Relaxed structures: Pm-3m LaPb3(100) on P63/mmc Ti2GaC(0001)

5 cells of LaPb3(100) on 15 of Ti2GaC(0001), with [02-1] along [7-5-20]; the film is strained by +2.3% and −1.5% in the plane and −0.6% along its normal. The learned potential PET-MAD placed the film on the substrate, for up to three pairs of terminations. DFT then relaxed up to 6 Å on each side of the interface, with the rest of the substrate held and the rest of the film rigid, and the same atoms of each slab alone.

The interface (30 C, 30 Ga, 15 La, 45 Pb and 60 Ti atoms), relaxed in r2SCAN+rVV10:
180
Lattice="-3.0644 10.6153 0 -10.7253 -2.6538 0 0 0 40.32" pbc="T T F"
Ga -10.724 -0.885 7.266
Ga -7.66 -0.885 7.266
Ga -4.595 -0.885 7.266
Ga -9.192 1.769 7.266
Ga -6.127 1.769 7.266
Ga -3.063 1.769 7.266
Ga -10.724 4.423 7.266
Ga -7.659 4.423 7.266
Ga -4.595 4.423 7.266
Ga -1.531 4.423 7.266
Ga -12.256 7.076 7.266
Ga -9.192 7.076 7.266
Ga -6.127 7.076 7.266
Ga -3.063 7.076 7.266
Ga -4.595 9.73 7.266
Ti -9.195 -1.769 9.392
Ti -10.727 0.885 9.392
Ti -7.663 0.885 9.392
Ti -4.598 0.885 9.392
Ti -1.534 0.885 9.392
Ti -12.259 3.539 9.392
Ti -9.195 3.539 9.392
Ti -6.131 3.539 9.392
Ti -3.066 3.539 9.392
Ti -10.727 6.193 9.392
Ti -7.663 6.193 9.392
Ti -4.598 6.193 9.392
Ti -9.195 8.846 9.392
Ti -6.131 8.846 9.392
Ti -3.066 8.846 9.392
C -9.195 -0.001 10.549
C -6.131 -0.001 10.549
C -3.067 -0.001 10.549
C -0.002 -0.001 10.549
C -10.727 2.653 10.549
C -7.663 2.653 10.549
C -4.599 2.653 10.549
C -1.534 2.653 10.549
C -12.26 5.307 10.549
C -9.195 5.307 10.549
C -6.131 5.307 10.549
C -3.067 5.307 10.549
C -10.727 7.961 10.549
C -7.663 7.961 10.549
C -4.599 7.961 10.549
Ti -10.728 -0.884 11.689
Ti -7.663 -0.884 11.689
Ti -4.599 -0.884 11.689
Ti -9.196 1.769 11.689
Ti -6.131 1.769 11.689
Ti -3.067 1.769 11.689
Ti -10.728 4.423 11.689
Ti -7.663 4.423 11.689
Ti -4.599 4.423 11.689
Ti -1.535 4.423 11.689
Ti -12.26 7.077 11.689
Ti -9.196 7.077 11.689
Ti -6.131 7.077 11.689
Ti -3.067 7.077 11.689
Ti -4.599 9.731 11.689
Ga -9.193 -1.769 13.848
Ga -10.725 0.885 13.848
Ga -7.661 0.885 13.848
Ga -4.597 0.885 13.848
Ga -1.532 0.885 13.848
Ga -12.258 3.538 13.848
Ga -9.193 3.538 13.848
Ga -6.129 3.538 13.848
Ga -3.064 3.538 13.848
Ga -10.725 6.192 13.848
Ga -7.661 6.192 13.848
Ga -4.597 6.192 13.848
Ga -9.193 8.846 13.848
Ga -6.129 8.846 13.848
Ga -3.064 8.846 13.848
Ti -10.707 -0.893 16.046
Ti -9.186 1.763 15.999
Ti -6.11 1.757 16.012
Ti -3.045 1.761 16.029
Ti -10.738 4.429 15.998
Ti -7.665 4.428 15.987
Ti -4.594 4.43 16.003
Ti -1.535 4.427 16.003
Ti -9.198 7.093 16.048
Ti -6.135 7.101 16.044
Ti -3.082 7.091 16.032
Ti -7.652 -0.891 16.057
Ti -4.597 -0.889 16.063
Ti -12.262 7.091 16.055
Ti -4.598 9.732 16.066
C -10.731 2.661 17.118
C -7.648 2.668 17.104
C -4.574 2.667 17.129
C -10.723 -2.65 17.222
C -9.178 0.002 17.19
C -6.124 -0.002 17.22
C -3.067 0.003 17.215
C -1.507 2.666 17.153
C -12.26 5.304 17.178
C -9.204 5.292 17.154
C -6.142 5.301 17.151
C -3.079 5.309 17.16
C -10.728 7.967 17.215
C -7.667 7.967 17.22
C -4.603 7.966 17.223
Ti -9.194 3.527 18.232
Ti -6.12 3.534 18.24
Ti -10.701 0.924 18.268
Ti -7.658 0.938 18.273
Ti -4.593 0.922 18.301
Ti -1.534 0.904 18.319
Ti -12.268 3.534 18.261
Ti -3.04 3.547 18.27
Ti -10.724 6.159 18.283
Ti -7.674 6.155 18.265
Ti -4.627 6.177 18.283
Ti -3.05 8.834 18.333
Ti -9.186 -1.764 18.366
Ti -9.199 8.842 18.372
Ti -6.137 8.854 18.369
Pb -4.362 3.075 20.735
Pb -7.633 3.457 20.721
Pb -10.845 3.757 20.715
Pb -4.376 -0.446 20.83
Pb -8.095 -0.18 20.803
Pb -0.973 2.689 20.763
Pb -3.382 6.718 20.758
Pb -6.851 6.941 20.784
Pb -11.222 7.24 20.823
Pb -4.062 10.022 20.81
La -6.035 1.555 23.273
La -2.26 4.731 23.297
La -9.281 5.287 23.277
La -9.704 -1.624 23.404
La -5.639 8.493 23.45
Pb -9.198 8.72 23.407
Pb -2.509 1.298 23.478
Pb -9.512 1.824 23.482
Pb -5.77 5.012 23.487
Pb -12.819 5.552 23.483
Pb -4.287 -0.294 25.822
Pb -7.811 -0.028 25.822
Pb -11.335 0.237 25.822
Pb -4.134 3.156 25.822
Pb -7.658 3.421 25.822
Pb -11.182 3.687 25.822
Pb -3.981 6.606 25.822
Pb -7.505 6.871 25.822
Pb -11.029 7.137 25.822
Pb -3.828 10.056 25.822
La -9.65 -1.621 28.268
Pb -2.449 1.298 28.268
La -5.973 1.564 28.268
Pb -9.497 1.829 28.268
La -2.295 4.748 28.268
Pb -5.819 5.014 28.268
La -9.344 5.279 28.268
Pb -12.867 5.545 28.268
La -5.666 8.464 28.268
Pb -9.19 8.729 28.268
Pb -4.282 -0.287 30.699
Pb -7.817 -0.024 30.668
Pb -11.33 0.244 30.699
Pb -4.14 3.161 30.668
Pb -7.653 3.428 30.699
Pb -11.188 3.692 30.668
Pb -3.975 6.613 30.699
Pb -7.51 6.876 30.668
Pb -11.024 7.144 30.699
Pb -3.833 10.061 30.668
La -9.655 -1.62 32.929
La -5.978 1.565 32.929
La -2.301 4.749 32.929
La -9.349 5.28 32.929
La -5.672 8.464 32.929
Pb -2.451 1.297 33.158
Pb -9.499 1.827 33.158
Pb -5.822 5.012 33.158
Pb -12.87 5.543 33.158
Pb -9.193 8.727 33.158

The strained slab of Pm-3m LaPb3(100) alone (15 La and 45 Pb atoms), relaxed in r2SCAN+rVV10:
60
Lattice="-3.0644 10.6153 0 -10.7253 -2.6538 0 0 0 25.6" pbc="T T F"
Pb -4.249 -0.3 6.599
Pb -7.763 -0.041 6.594
Pb -11.296 0.231 6.598
Pb -4.087 3.144 6.595
Pb -7.62 3.416 6.598
Pb -11.128 3.675 6.595
Pb -3.944 6.599 6.598
Pb -7.453 6.859 6.596
Pb -10.992 7.13 6.598
Pb -3.776 10.043 6.594
Pb -2.404 1.288 8.862
Pb -9.452 1.818 8.863
Pb -5.778 5.003 8.864
Pb -12.825 5.533 8.862
Pb -9.147 8.718 8.862
La -9.607 -1.629 9.33
La -5.93 1.555 9.328
La -2.252 4.741 9.328
La -9.303 5.272 9.329
La -5.624 8.457 9.329
Pb -4.243 -0.306 11.673
Pb -7.767 -0.041 11.673
Pb -11.291 0.225 11.673
Pb -4.09 3.144 11.673
Pb -7.614 3.409 11.673
Pb -11.138 3.675 11.673
Pb -3.936 6.594 11.673
Pb -7.46 6.859 11.673
Pb -10.985 7.125 11.673
Pb -3.783 10.044 11.673
La -9.605 -1.633 14.119
Pb -2.404 1.286 14.119
La -5.928 1.552 14.119
Pb -9.452 1.817 14.119
La -2.251 4.736 14.119
Pb -5.775 5.002 14.119
La -9.299 5.267 14.119
Pb -12.823 5.532 14.119
La -5.622 8.452 14.119
Pb -9.146 8.717 14.119
Pb -4.237 -0.299 16.55
Pb -7.772 -0.036 16.519
Pb -11.286 0.232 16.55
Pb -4.095 3.149 16.519
Pb -7.608 3.416 16.55
Pb -11.143 3.679 16.519
Pb -3.931 6.601 16.55
Pb -7.466 6.864 16.519
Pb -10.979 7.132 16.55
Pb -3.789 10.049 16.519
La -9.611 -1.632 18.78
La -5.934 1.553 18.78
La -2.256 4.737 18.78
La -9.305 5.268 18.78
La -5.627 8.452 18.78
Pb -2.406 1.285 19.009
Pb -9.454 1.815 19.009
Pb -5.777 5 19.009
Pb -12.825 5.531 19.009
Pb -9.148 8.715 19.009

The interface (30 C, 30 Ga, 15 La, 45 Pb and 60 Ti atoms), relaxed in r2SCAN+rVV10:
180
Lattice="-3.0644 10.6153 0 -10.7253 -2.6538 0 0 0 40.32" pbc="T T F"
Ga -10.724 -0.885 7.032
Ga -7.66 -0.885 7.032
Ga -4.595 -0.885 7.032
Ga -9.192 1.769 7.032
Ga -6.127 1.769 7.032
Ga -3.063 1.769 7.032
Ga -10.724 4.423 7.032
Ga -7.659 4.423 7.032
Ga -4.595 4.423 7.032
Ga -1.531 4.423 7.032
Ga -12.256 7.076 7.032
Ga -9.192 7.076 7.032
Ga -6.127 7.076 7.032
Ga -3.063 7.076 7.032
Ga -4.595 9.73 7.032
Ti -9.195 -1.769 9.158
Ti -10.727 0.885 9.158
Ti -7.663 0.885 9.158
Ti -4.598 0.885 9.158
Ti -1.534 0.885 9.158
Ti -12.259 3.539 9.158
Ti -9.195 3.539 9.158
Ti -6.131 3.539 9.158
Ti -3.066 3.539 9.158
Ti -10.727 6.193 9.158
Ti -7.663 6.193 9.158
Ti -4.598 6.193 9.158
Ti -9.195 8.846 9.158
Ti -6.131 8.846 9.158
Ti -3.066 8.846 9.158
C -9.195 -0.001 10.314
C -6.131 -0.001 10.314
C -3.067 -0.001 10.314
C -0.002 -0.001 10.314
C -10.727 2.653 10.314
C -7.663 2.653 10.314
C -4.599 2.653 10.314
C -1.534 2.653 10.314
C -12.26 5.307 10.314
C -9.195 5.307 10.314
C -6.131 5.307 10.314
C -3.067 5.307 10.314
C -10.727 7.961 10.314
C -7.663 7.961 10.314
C -4.599 7.961 10.314
Ti -10.728 -0.884 11.455
Ti -7.663 -0.884 11.455
Ti -4.599 -0.884 11.455
Ti -9.196 1.769 11.455
Ti -6.131 1.769 11.455
Ti -3.067 1.769 11.455
Ti -10.728 4.423 11.455
Ti -7.663 4.423 11.455
Ti -4.599 4.423 11.455
Ti -1.535 4.423 11.455
Ti -12.26 7.077 11.455
Ti -9.196 7.077 11.455
Ti -6.131 7.077 11.455
Ti -3.067 7.077 11.455
Ti -4.599 9.731 11.455
Ga -9.193 -1.769 13.613
Ga -10.725 0.885 13.613
Ga -7.661 0.885 13.613
Ga -4.597 0.885 13.613
Ga -1.532 0.885 13.613
Ga -12.258 3.538 13.613
Ga -9.193 3.538 13.613
Ga -6.129 3.538 13.613
Ga -3.064 3.538 13.613
Ga -10.725 6.192 13.613
Ga -7.661 6.192 13.613
Ga -4.597 6.192 13.613
Ga -9.193 8.846 13.613
Ga -6.129 8.846 13.613
Ga -3.064 8.846 13.613
Ti -10.723 -0.89 15.831
Ti -7.661 -0.883 15.835
Ti -4.604 -0.874 15.834
Ti -9.178 1.758 15.795
Ti -6.122 1.755 15.812
Ti -3.058 1.755 15.817
Ti -10.723 4.426 15.758
Ti -7.667 4.42 15.778
Ti -4.597 4.42 15.763
Ti -1.519 4.417 15.771
Ti -12.267 7.096 15.798
Ti -9.204 7.084 15.805
Ti -6.146 7.082 15.769
Ti -3.072 7.074 15.757
Ti -4.606 9.75 15.815
C -10.71 2.664 16.889
C -7.649 2.656 16.943
C -4.58 2.657 16.943
C -12.274 5.301 16.906
C -9.204 5.303 16.938
C -6.141 5.313 16.901
C -3.062 5.317 16.894
C -4.603 7.952 16.923
C -9.198 -0.003 16.986
C -6.131 0.006 16.999
C -3.067 -0.003 16.993
C -0.007 0.004 16.983
C -1.526 2.654 16.969
C -10.732 7.955 16.978
C -7.674 7.957 16.965
Ti -12.233 3.539 18.023
Ti -9.197 3.541 18.043
Ti -6.095 3.574 18.03
Ti -3.051 3.582 18.024
Ti -4.626 6.182 18.027
Ti -3.073 8.808 18.027
Ti -9.191 -1.786 18.142
Ti -10.732 0.941 18.072
Ti -7.676 0.896 18.109
Ti -4.591 0.914 18.134
Ti -10.773 6.152 18.052
Ti -7.668 6.184 18.056
Ti -9.2 8.834 18.115
Ti -6.119 8.787 18.075
Ti -1.539 0.893 18.153
Pb -3.06 6.214 20.442
Pb -10.461 -0.4 20.544
Pb -3.367 -0.509 20.557
Pb -6.993 2.984 20.588
Pb -9.852 6.79 20.591
La -3.342 2.884 21.133
La -10.411 3.171 21.12
La -6.431 6.523 21.137
La -2.771 9.512 21.145
La -6.926 -0.423 21.18
Pb -1.529 0.882 23.344
Pb -8.569 1.43 23.436
Pb -8.431 4.857 23.404
Pb -8.293 8.295 23.402
Pb -8.738 -2.054 23.488
Pb -5.05 1.166 23.475
Pb -1.405 4.313 23.512
Pb -4.927 4.619 23.516
Pb -11.925 5.097 23.508
Pb -4.72 8.06 23.513
Pb -3.37 -0.713 25.921
La -6.894 -0.448 25.921
Pb -10.418 -0.182 25.921
La -3.217 2.737 25.921
Pb -6.741 3.002 25.921
La -10.265 3.268 25.921
Pb -3.063 6.187 25.921
La -6.588 6.452 25.921
Pb -10.112 6.718 25.921
La -2.91 9.637 25.921
Pb -8.733 -2.04 28.367
Pb -1.531 0.879 28.367
Pb -5.055 1.145 28.367
Pb -8.579 1.41 28.367
Pb -1.378 4.329 28.367
Pb -4.902 4.595 28.367
Pb -8.426 4.86 28.367
Pb -11.95 5.125 28.367
Pb -4.749 8.045 28.367
Pb -8.273 8.31 28.367
La -6.901 -0.446 30.688
La -3.224 2.739 30.688
La -10.272 3.27 30.688
La -6.595 6.454 30.688
La -2.917 9.639 30.688
Pb -3.369 -0.712 31.181
Pb -10.417 -0.181 31.181
Pb -6.74 3.004 31.181
Pb -3.063 6.188 31.181
Pb -10.111 6.719 31.181
Pb -8.727 -2.044 33.41
Pb -5.05 1.141 33.41
Pb -1.372 4.325 33.41
Pb -8.42 4.856 33.41
Pb -4.743 8.04 33.41
Pb -1.532 0.887 33.454
Pb -8.58 1.418 33.454
Pb -4.903 4.603 33.454
Pb -11.951 5.133 33.454
Pb -8.274 8.318 33.454

The strained slab of Pm-3m LaPb3(100) alone (15 La and 45 Pb atoms), relaxed in r2SCAN+rVV10:
60
Lattice="-3.0644 10.6153 0 -10.7253 -2.6538 0 0 0 25.6" pbc="T T F"
Pb -3.367 -0.728 6.443
Pb -10.416 -0.197 6.447
Pb -6.739 2.987 6.443
Pb -3.061 6.172 6.446
Pb -10.11 6.703 6.443
La -6.89 -0.463 6.761
La -3.217 2.721 6.761
La -10.262 3.254 6.76
La -6.587 6.437 6.76
La -2.908 9.621 6.76
Pb -8.732 -2.053 9.021
Pb -1.529 0.866 8.98
Pb -5.055 1.132 9.023
Pb -8.577 1.397 8.98
Pb -1.378 4.317 9.021
Pb -4.901 4.581 8.98
Pb -8.426 4.848 9.022
Pb -11.948 5.113 8.98
Pb -4.749 8.032 9.021
Pb -8.27 8.297 8.981
Pb -3.368 -0.726 11.477
La -6.892 -0.461 11.477
Pb -10.416 -0.195 11.477
La -3.215 2.724 11.477
Pb -6.739 2.989 11.477
La -10.263 3.255 11.477
Pb -3.062 6.174 11.477
La -6.586 6.439 11.477
Pb -10.11 6.705 11.477
La -2.909 9.624 11.477
Pb -8.731 -2.053 13.923
Pb -1.53 0.866 13.923
Pb -5.054 1.132 13.923
Pb -8.578 1.397 13.923
Pb -1.376 4.316 13.923
Pb -4.9 4.582 13.923
Pb -8.425 4.847 13.923
Pb -11.948 5.112 13.923
Pb -4.747 8.031 13.923
Pb -8.271 8.297 13.923
La -6.899 -0.459 16.244
La -3.222 2.726 16.244
La -10.27 3.257 16.244
La -6.593 6.441 16.244
La -2.916 9.626 16.244
Pb -3.368 -0.725 16.737
Pb -10.416 -0.194 16.737
Pb -6.738 2.991 16.737
Pb -3.061 6.175 16.737
Pb -10.109 6.706 16.737
Pb -8.725 -2.057 18.966
Pb -1.531 0.874 19.011
Pb -5.048 1.127 18.966
Pb -8.579 1.405 19.011
Pb -1.371 4.312 18.966
Pb -4.902 4.589 19.011
Pb -8.419 4.843 18.966
Pb -11.95 5.12 19.011
Pb -4.742 8.027 18.966
Pb -8.272 8.305 19.011

The interface (30 C, 30 Ga, 15 La, 45 Pb and 60 Ti atoms), relaxed in r2SCAN+rVV10:
180
Lattice="-3.0644 10.6153 0 -10.7253 -2.6538 0 0 0 40.32" pbc="T T F"
Ti -10.724 -0.885 7.141
Ti -7.66 -0.885 7.141
Ti -4.596 -0.885 7.141
Ti -9.192 1.769 7.141
Ti -6.128 1.769 7.141
Ti -3.063 1.769 7.141
Ti -10.724 4.423 7.141
Ti -7.66 4.423 7.141
Ti -4.596 4.423 7.141
Ti -1.531 4.423 7.141
Ti -12.257 7.077 7.141
Ti -9.192 7.077 7.141
Ti -6.128 7.077 7.141
Ti -3.063 7.077 7.141
Ti -4.596 9.731 7.141
C -9.191 -0.001 8.285
C -6.126 -0.001 8.285
C -3.062 -0.001 8.285
C -10.723 2.653 8.285
C -7.658 2.653 8.285
C -4.594 2.653 8.285
C -1.53 2.653 8.285
C -12.255 5.307 8.285
C -9.191 5.307 8.285
C -6.126 5.307 8.285
C -3.062 5.307 8.285
C -13.787 7.961 8.285
C -10.723 7.961 8.285
C -7.658 7.961 8.285
C -4.594 7.961 8.285
Ti -9.19 -1.769 9.426
Ti -10.722 0.885 9.426
Ti -7.658 0.885 9.426
Ti -4.593 0.885 9.426
Ti -1.529 0.885 9.426
Ti -12.254 3.539 9.426
Ti -9.19 3.539 9.426
Ti -6.126 3.539 9.426
Ti -3.061 3.539 9.426
Ti -10.722 6.193 9.426
Ti -7.658 6.193 9.426
Ti -4.593 6.193 9.426
Ti -9.19 8.847 9.426
Ti -6.126 8.847 9.426
Ti -3.061 8.847 9.426
Ga -10.725 -0.885 11.589
Ga -7.661 -0.885 11.589
Ga -4.597 -0.885 11.589
Ga -9.193 1.769 11.589
Ga -6.129 1.769 11.589
Ga -3.064 1.769 11.589
Ga -10.725 4.423 11.589
Ga -7.661 4.423 11.589
Ga -4.597 4.423 11.589
Ga -1.532 4.423 11.589
Ga -12.257 7.077 11.589
Ga -9.193 7.077 11.589
Ga -6.129 7.077 11.589
Ga -3.064 7.077 11.589
Ga -4.597 9.731 11.589
Ti -10.722 6.192 13.741
Ti -3.065 8.853 13.746
Ti -9.199 -1.751 13.751
Ti -10.738 0.895 13.782
Ti -7.659 0.904 13.797
Ti -4.611 0.903 13.801
Ti -1.546 0.897 13.769
Ti -12.263 3.523 13.776
Ti -9.179 3.53 13.784
Ti -6.128 3.547 13.825
Ti -3.082 3.551 13.813
Ti -7.649 6.189 13.77
Ti -4.594 6.177 13.791
Ti -9.196 8.867 13.759
Ti -6.131 8.86 13.756
C -9.199 0.014 14.907
C -6.139 0.006 14.935
C -3.071 0.003 14.915
C -0.002 0.009 14.881
C -10.727 2.647 14.921
C -1.547 2.665 14.927
C -12.255 5.311 14.871
C -9.183 5.31 14.89
C -10.734 7.973 14.867
C -7.662 7.973 14.879
C -4.589 7.972 14.879
C -7.655 2.671 14.967
C -4.607 2.672 14.97
C -6.126 5.311 14.961
C -3.067 5.303 14.962
Ti -10.731 -0.878 16.035
Ti -10.719 4.428 16.011
Ti -12.25 7.082 16.012
Ti -9.214 7.09 16.004
Ti -6.117 7.116 16.028
Ti -3.06 7.103 16.038
Ti -4.581 9.733 16.046
Ti -7.69 -0.891 16.06
Ti -4.602 -0.906 16.062
Ti -9.193 1.774 16.085
Ti -6.127 1.766 16.126
Ti -3.072 1.769 16.079
Ti -1.524 4.427 16.114
Ti -7.676 4.463 16.119
Ti -4.601 4.438 16.161
Ga -1.58 0.938 18.115
Ga -10.622 6.121 18.109
Ga -9.52 -1.97 18.218
Ga -12.257 3.75 18.179
Ga -7.628 6.622 18.159
Ga -9.408 8.732 18.191
Ga -2.871 8.786 18.203
Ga -6.075 8.894 18.204
Ga -4.556 0.615 18.28
Ga -10.527 0.817 18.277
Ga -7.645 0.839 18.257
Ga -9.347 3.566 18.265
Ga -4.626 6.379 18.262
Ga -3.08 3.39 18.412
Ga -6.214 3.444 18.452
Pb -8.024 5.131 20.44
Pb -8.051 -1.282 20.473
Pb -11.91 2.086 20.453
Pb -4.423 8.405 20.617
Pb -4.685 1.645 20.892
La -0.932 1.412 21.035
La -11.658 5.598 20.974
La -7.787 8.735 20.964
La -8.343 2 21.102
La -4.57 4.907 21.111
Pb -2.979 -0.192 23.36
Pb -6.45 0.058 23.377
Pb -2.777 3.213 23.426
Pb -10.014 3.761 23.421
Pb -2.74 6.728 23.403
Pb -6.236 6.919 23.403
Pb -9.741 7.191 23.359
Pb -13.213 7.485 23.393
Pb -10.046 0.323 23.474
Pb -6.452 3.525 23.494
Pb -8.366 -1.55 25.882
La -1.165 1.369 25.882
Pb -4.689 1.635 25.882
La -8.213 1.9 25.882
Pb -11.737 2.165 25.882
La -4.536 5.085 25.882
Pb -8.06 5.35 25.882
La -11.584 5.615 25.882
Pb -4.383 8.535 25.882
La -7.907 8.8 25.882
Pb -3.004 -0.223 28.328
Pb -6.528 0.042 28.328
Pb -10.052 0.308 28.328
Pb -2.851 3.227 28.328
Pb -6.375 3.492 28.328
Pb -9.899 3.758 28.328
Pb -2.697 6.677 28.328
Pb -6.221 6.942 28.328
Pb -9.745 7.208 28.328
Pb -13.269 7.473 28.328
La -1.172 1.371 30.649
La -8.22 1.902 30.649
La -4.543 5.087 30.649
La -11.591 5.618 30.649
La -7.914 8.802 30.649
Pb -8.366 -1.548 31.142
Pb -4.689 1.636 31.142
Pb -11.737 2.167 31.142
Pb -8.059 5.352 31.142
Pb -4.382 8.536 31.142
Pb -2.998 -0.227 33.371
Pb -6.529 0.05 33.416
Pb -10.046 0.304 33.371
Pb -2.852 3.235 33.416
Pb -6.369 3.488 33.371
Pb -9.9 3.766 33.416
Pb -2.692 6.673 33.371
Pb -6.222 6.95 33.416
Pb -9.74 7.204 33.371
Pb -13.27 7.481 33.416
